Relaxed point defects in Zr3Ge (P42/n)

Each is one defect in a periodic cell, named by the atoms that it adds and removes. Nearby atoms may have rearranged, and its site needn't be the most stable one. Unless it was free, the lattice is the bulk crystal's, which may come from another functional.

One interstitial N atom (Ge16NZr48, net moment 0.1 μB), relaxed in r2SCAN with the lattice free:
65
Lattice="-0.0404 0.0015 11.002 11.056 0.0128 5.4599 0.0322 11.1447 -5.4994" pbc="T T T"
Zr 1.599 7.448 -1.55
Zr 3.974 9.29 -1.563
Zr 0.799 10.783 -1.405
Ge 2.295 5.061 -0.209
Zr 6.783 8.035 -0.156
Zr 1.211 2.502 0.152
Ge 7.845 10.631 0.198
Zr 3.698 7.166 1.185
Zr 1.887 9.552 1.203
Zr 0.38 6.348 1.323
Zr 5.167 10.358 1.334
Zr 6.463 5.166 1.51
Ge 10.614 8.867 2.507
Zr 3.069 1.239 2.589
Zr 2.476 4.351 2.589
Ge 6.066 7.89 2.551
N 8.371 4.767 2.83
Zr 8.655 6.85 2.86
Zr 8.026 9.946 2.895
Ge 0.505 2.332 2.951
Ge 5.044 3.256 2.958
Zr 1.601 7.451 3.946
Zr 3.957 9.29 3.932
Zr 10.603 4.799 4.113
Zr 4.763 5.962 4.112
Zr 0.783 10.769 4.095
Zr 5.911 0.786 4.154
Zr 9.224 1.532 4.333
Zr 7.338 3.918 4.425
Ge 3.228 0.512 5.293
Ge 2.308 5.073 5.29
Zr 6.757 8.07 5.344
Zr 9.862 8.672 5.32
Zr 1.213 2.489 5.647
Zr 4.297 3.098 5.665
Ge 8.746 6.114 5.741
Ge 7.849 10.631 5.679
Zr 3.663 7.171 6.714
Zr 1.878 9.568 6.696
Zr 0.413 6.415 6.796
Zr 5.165 10.4 6.825
Zr 10.299 0.401 6.89
Zr 6.249 5.242 6.95
Zr 9.467 3.7 7.006
Zr 7.098 1.855 7.08
Ge 10.575 8.846 8.018
Zr 3.038 1.235 8.088
Zr 2.41 4.35 8.09
Ge 6.026 7.925 8.052
Zr 8.608 6.853 8.375
Zr 7.992 9.93 8.39
Ge 0.453 2.329 8.456
Ge 4.99 3.27 8.455
Zr 10.699 4.834 9.59
Zr 4.702 5.99 9.577
Zr 5.892 0.8 9.662
Zr 9.185 1.595 9.754
Zr 7.364 3.989 9.799
Ge 3.203 0.535 10.792
Zr 9.835 8.706 10.815
Ge 8.765 6.124 11.092
Zr 4.311 3.118 11.164
Zr 10.262 0.388 12.381
Zr 9.488 3.718 12.442
Zr 7.076 1.829 12.471

One interstitial O atom (Ge16OZr48, net moment 0.1 μB), relaxed in r2SCAN with the lattice free:
65
Lattice="-0.037 0.0063 10.9858 11.0534 0.019 5.4552 0.0343 11.1578 -5.4865" pbc="T T T"
Zr 1.603 7.458 -1.541
Zr 3.977 9.297 -1.547
Zr 0.802 10.804 -1.393
Ge 2.299 5.068 -0.206
Zr 6.785 8.057 -0.146
Zr 1.21 2.509 0.147
Ge 7.847 10.649 0.202
Zr 3.701 7.176 1.184
Zr 1.89 9.564 1.206
Zr 0.387 6.357 1.324
Zr 5.169 10.377 1.337
Zr 6.442 5.184 1.512
Ge 10.623 8.897 2.509
Zr 3.069 1.241 2.583
Zr 2.477 4.354 2.59
Ge 6.062 7.908 2.554
Ge 0.503 2.338 2.942
O 8.396 4.86 2.86
Zr 8.661 6.926 2.857
Zr 8.026 9.972 2.897
Ge 5.045 3.258 2.953
Zr 1.607 7.461 3.947
Zr 3.957 9.305 3.935
Zr 10.617 4.823 4.106
Zr 4.769 5.966 4.105
Zr 0.788 10.787 4.086
Zr 5.905 0.782 4.153
Zr 9.202 1.542 4.313
Zr 7.341 3.903 4.409
Ge 3.225 0.515 5.286
Ge 2.311 5.08 5.288
Zr 6.762 8.086 5.337
Zr 9.867 8.691 5.312
Zr 1.211 2.499 5.639
Zr 4.301 3.101 5.659
Ge 8.753 6.132 5.734
Ge 7.85 10.645 5.678
Zr 3.67 7.186 6.697
Zr 1.884 9.587 6.682
Zr 0.415 6.423 6.798
Zr 5.158 10.399 6.82
Zr 10.297 0.414 6.873
Zr 6.263 5.241 6.929
Zr 9.461 3.715 6.992
Zr 7.094 1.872 7.054
Ge 6.032 7.928 8.047
Ge 10.576 8.859 8.014
Zr 3.039 1.245 8.075
Zr 2.419 4.357 8.084
Ge 0.449 2.34 8.437
Ge 4.999 3.28 8.446
Zr 8.612 6.86 8.373
Zr 7.995 9.944 8.384
Zr 5.891 0.805 9.647
Zr 10.694 4.831 9.595
Zr 4.718 5.994 9.576
Zr 9.187 1.606 9.75
Zr 7.362 3.996 9.818
Ge 3.204 0.541 10.774
Zr 9.839 8.722 10.807
Zr 4.309 3.127 11.149
Ge 8.766 6.139 11.094
Zr 10.267 0.392 12.36
Zr 9.449 3.707 12.448
Zr 7.074 1.821 12.472

One interstitial B atom (BGe16Zr48, net moment 0.3 μB), relaxed in r2SCAN with the lattice free:
65
Lattice="-0.0872 -0.0006 -11.0165 -11.1 0.0108 5.4197 -0.0541 11.0656 -5.5075" pbc="T T T"
Ge -0.622 8.736 -13.961
Zr -3.204 9.807 -13.656
Zr -0.454 4.791 -12.326
Zr -4.434 7.996 -11.232
Zr -1.341 8.648 -11.168
Ge -3.376 10.574 -10.89
Ge -2.412 6.04 -10.832
Zr -7.51 7.127 -9.866
Zr -9.345 9.492 -9.867
Zr -6.091 10.252 -9.803
Zr -4.872 5.175 -9.656
Zr -0.802 0.356 -9.491
Zr -4.057 1.893 -9.472
Zr -1.655 3.726 -9.38
Zr -8.722 4.344 -8.492
Ge -5.113 7.88 -8.52
Ge -0.617 8.819 -8.463
Ge -6.155 3.261 -8.137
Zr -2.556 6.768 -8.12
Zr -3.182 9.985 -8.129
Zr -9.604 7.421 -7.16
Zr -7.217 9.243 -7.139
Zr -5.283 0.741 -6.97
Zr -6.419 5.957 -7.001
Zr -10.391 10.686 -6.994
Zr -1.917 1.584 -6.769
Zr -3.749 3.991 -6.825
Zr -0.412 4.791 -6.846
Ge -7.946 0.505 -5.798
Ge -8.882 5.087 -5.783
Zr -4.368 8.025 -5.728
Zr -1.281 8.624 -5.659
Zr -6.911 3.109 -5.458
Zr -9.913 2.494 -5.391
Ge -2.348 6.024 -5.31
Ge -3.284 10.572 -5.293
Zr -4.284 1.942 -4.354
Zr -7.486 7.152 -4.378
Zr -9.327 9.519 -4.39
Zr -5.982 10.318 -4.255
Zr -4.859 5.184 -4.186
Zr -10.81 6.36 -4.24
Zr -0.953 0.48 -4.021
Zr -1.706 3.619 -3.851
Zr -8.037 1.227 -2.993
Zr -8.684 4.37 -2.985
Ge -5.095 7.842 -3.024
B -2.93 1.587 -2.632
Ge -10.604 2.33 -2.587
Ge -6.129 3.262 -2.638
Zr -2.522 6.718 -2.612
Zr -9.577 7.42 -1.644
Zr -7.186 9.213 -1.644
Zr -6.363 5.926 -1.484
Zr -10.346 10.685 -1.498
Zr -5.079 0.873 -1.409
Zr -3.677 3.863 -1.35
Zr -1.625 1.606 -0.832
Ge -7.863 0.547 -0.277
Ge -8.824 5.049 -0.273
Zr -9.95 2.478 0.13
Zr -6.779 3.101 0.074
Zr -10.758 6.317 1.256
Zr -8.017 1.248 2.515
Ge -10.58 2.327 2.926

One interstitial C atom (CGe16Zr48, net moment 0.4 μB), relaxed in r2SCAN with the lattice free:
65
Lattice="-0.0845 -0.0069 -11.0151 -11.0848 0.0101 5.4217 -0.0488 11.0566 -5.5005" pbc="T T T"
Ge -0.616 8.728 -13.958
Zr -3.194 9.799 -13.646
Zr -0.448 4.781 -12.321
Zr -4.424 7.985 -11.228
Zr -1.333 8.635 -11.162
Ge -3.369 10.561 -10.885
Ge -2.408 6.025 -10.825
Zr -7.493 7.117 -9.861
Zr -9.328 9.477 -9.861
Zr -6.072 10.243 -9.784
Zr -4.86 5.163 -9.653
Zr -0.8 0.359 -9.49
Zr -4.041 1.884 -9.467
Zr -1.654 3.715 -9.372
Zr -8.703 4.331 -8.485
Ge -5.094 7.868 -8.515
Ge -0.618 8.816 -8.462
Ge -6.136 3.252 -8.132
Zr -2.543 6.752 -8.11
Zr -3.181 9.985 -8.112
Zr -9.587 7.416 -7.149
Zr -7.195 9.228 -7.126
Zr -5.279 0.731 -6.976
Zr -6.398 5.944 -6.994
Zr -10.369 10.673 -6.991
Zr -1.915 1.572 -6.78
Zr -3.733 3.98 -6.811
Zr -0.403 4.782 -6.839
Ge -7.934 0.495 -5.795
Ge -8.865 5.079 -5.778
Zr -4.354 8.012 -5.724
Zr -1.28 8.615 -5.658
Zr -6.899 3.101 -5.461
Zr -9.893 2.487 -5.388
Ge -2.332 6.007 -5.297
Ge -3.274 10.563 -5.284
Zr -7.47 7.145 -4.377
Zr -9.311 9.513 -4.383
Zr -4.243 1.902 -4.275
Zr -4.843 5.172 -4.181
Zr -10.791 6.352 -4.233
Zr -5.966 10.31 -4.245
Zr -0.988 0.499 -4.01
Zr -1.706 3.612 -3.812
Zr -8.022 1.221 -2.993
Zr -8.667 4.364 -2.979
Ge -5.082 7.833 -3.021
C -2.917 1.63 -2.636
Ge -10.586 2.326 -2.586
Ge -6.121 3.259 -2.64
Zr -2.512 6.709 -2.604
Zr -9.563 7.412 -1.64
Zr -7.175 9.202 -1.641
Zr -6.344 5.917 -1.479
Zr -10.342 10.681 -1.494
Zr -5.051 0.883 -1.417
Zr -3.674 3.864 -1.359
Zr -1.679 1.577 -0.902
Ge -7.843 0.543 -0.279
Ge -8.804 5.04 -0.265
Zr -9.937 2.468 0.134
Zr -6.76 3.091 0.078
Zr -10.735 6.31 1.268
Zr -8.007 1.247 2.514
Ge -10.563 2.325 2.934

One interstitial F atom (FGe16Zr48, net moment 0.3 μB), relaxed in r2SCAN with the lattice free:
65
Lattice="-0.041 0.005 10.9836 11.071 0.0166 5.4502 0.0346 11.1532 -5.4867" pbc="T T T"
Zr 3.985 9.296 -1.551
Zr 1.606 7.452 -1.539
Zr 0.818 10.796 -1.396
Ge 2.307 5.067 -0.205
Zr 6.797 8.062 -0.147
Zr 1.217 2.509 0.143
Ge 7.868 10.645 0.2
Zr 3.703 7.169 1.185
Zr 1.895 9.557 1.198
Zr 0.393 6.362 1.319
Zr 5.18 10.372 1.333
Zr 6.376 5.211 1.458
Ge 10.647 8.899 2.503
Zr 3.076 1.24 2.581
Zr 2.479 4.352 2.591
Ge 6.068 7.9 2.556
F 8.321 4.828 2.835
Zr 8.7 6.985 2.849
Ge 0.506 2.337 2.936
Ge 5.051 3.259 2.946
Zr 8.036 9.965 2.895
Zr 1.609 7.461 3.944
Zr 3.967 9.296 3.94
Zr 10.667 4.822 4.104
Zr 4.759 5.976 4.106
Zr 0.785 10.784 4.085
Zr 5.923 0.791 4.16
Zr 9.209 1.555 4.305
Zr 7.281 3.841 4.52
Ge 3.235 0.516 5.284
Ge 2.308 5.082 5.288
Zr 6.773 8.081 5.333
Zr 9.886 8.69 5.301
Zr 1.213 2.499 5.638
Zr 4.314 3.103 5.661
Ge 8.763 6.12 5.692
Ge 7.863 10.641 5.678
Zr 3.672 7.188 6.691
Zr 1.884 9.585 6.676
Zr 0.39 6.39 6.812
Zr 5.166 10.396 6.818
Zr 10.323 0.409 6.86
Zr 6.279 5.233 6.935
Zr 7.096 1.87 7.05
Zr 9.475 3.712 6.982
Ge 6.04 7.926 8.043
Ge 10.593 8.851 8.007
Zr 3.047 1.242 8.074
Zr 2.428 4.349 8.085
Ge 0.451 2.332 8.436
Zr 8.622 6.853 8.362
Zr 8.013 9.941 8.382
Ge 5.003 3.275 8.45
Zr 10.696 4.81 9.599
Zr 4.734 5.984 9.582
Zr 5.897 0.802 9.65
Zr 9.212 1.617 9.754
Zr 7.366 3.997 9.82
Ge 3.208 0.537 10.773
Zr 9.856 8.706 10.799
Zr 4.305 3.121 11.145
Ge 8.772 6.127 11.11
Zr 10.294 0.389 12.343
Zr 9.526 3.644 12.331
Zr 7.088 1.826 12.466

One interstitial H atom (Ge16HZr48, net moment 0.3 μB), relaxed in r2SCAN with the lattice free:
65
Lattice="-0.0022 0.0017 -10.9631 -11.1158 -0.0007 5.4793 0.0009 11.1019 5.4798" pbc="T T T"
Zr -0.799 0.4 -9.552
Zr -5.181 0.771 -6.829
Zr -0.38 4.789 -6.826
Zr -1.871 1.594 -6.684
Zr -3.688 3.967 -6.695
Ge -7.882 0.495 -5.705
Zr -1.234 8.629 -5.665
Zr -6.787 3.069 -5.343
Ge -2.32 6.065 -5.298
Zr -0.78 0.385 -4.092
Zr -4.784 5.169 -4.089
Zr -3.964 1.871 -3.95
Zr -1.593 3.688 -3.948
Ge -5.054 7.86 -2.965
Ge -0.504 8.789 -2.971
Zr -8.041 1.223 -2.918
Zr -8.637 4.321 -2.911
Ge -10.614 2.319 -2.551
Ge -6.062 3.235 -2.555
Zr -2.478 6.776 -2.601
Zr -3.082 9.869 -2.604
Zr -9.511 7.417 -1.578
Zr -7.14 9.234 -1.577
Zr -6.341 5.932 -1.43
Zr -5.176 0.775 -1.348
Zr -0.379 4.769 -1.347
Zr -1.869 1.585 -1.21
Zr -3.689 3.957 -1.209
H -10.339 8.952 -0.418
Ge -7.873 0.503 -0.223
Ge -8.805 5.048 -0.217
Zr -4.327 8.022 -0.179
Zr -1.233 8.627 -0.188
Zr -9.887 2.475 0.14
Zr -6.786 3.077 0.14
Ge -2.312 6.052 0.185
Ge -3.244 10.597 0.184
Zr -7.419 7.132 1.175
Zr -9.222 9.518 1.229
Zr -10.746 6.297 1.335
Zr -5.942 10.322 1.311
Zr -4.77 5.163 1.396
Zr -3.962 1.862 1.534
Zr -1.593 3.684 1.543
Ge -5.052 7.857 2.514
Ge -0.508 8.793 2.491
Zr -8.035 1.224 2.565
Zr -8.635 4.315 2.572
Ge -10.611 2.31 2.922
Ge -6.057 3.234 2.927
Zr -2.475 6.784 2.881
Zr -3.081 9.871 2.882
Zr -9.522 7.413 3.914
Zr -7.149 9.229 3.912
Zr -10.336 10.721 4.049
Zr -6.339 5.925 4.05
Ge -8.801 5.039 5.264
Zr -4.354 8.018 5.297
Zr -9.89 2.466 5.62
Ge -3.243 10.588 5.667
Zr -7.426 7.137 6.655
Zr -9.24 9.509 6.654
Zr -10.731 6.329 6.792
Zr -5.938 10.326 6.795
Zr -10.352 10.728 9.523
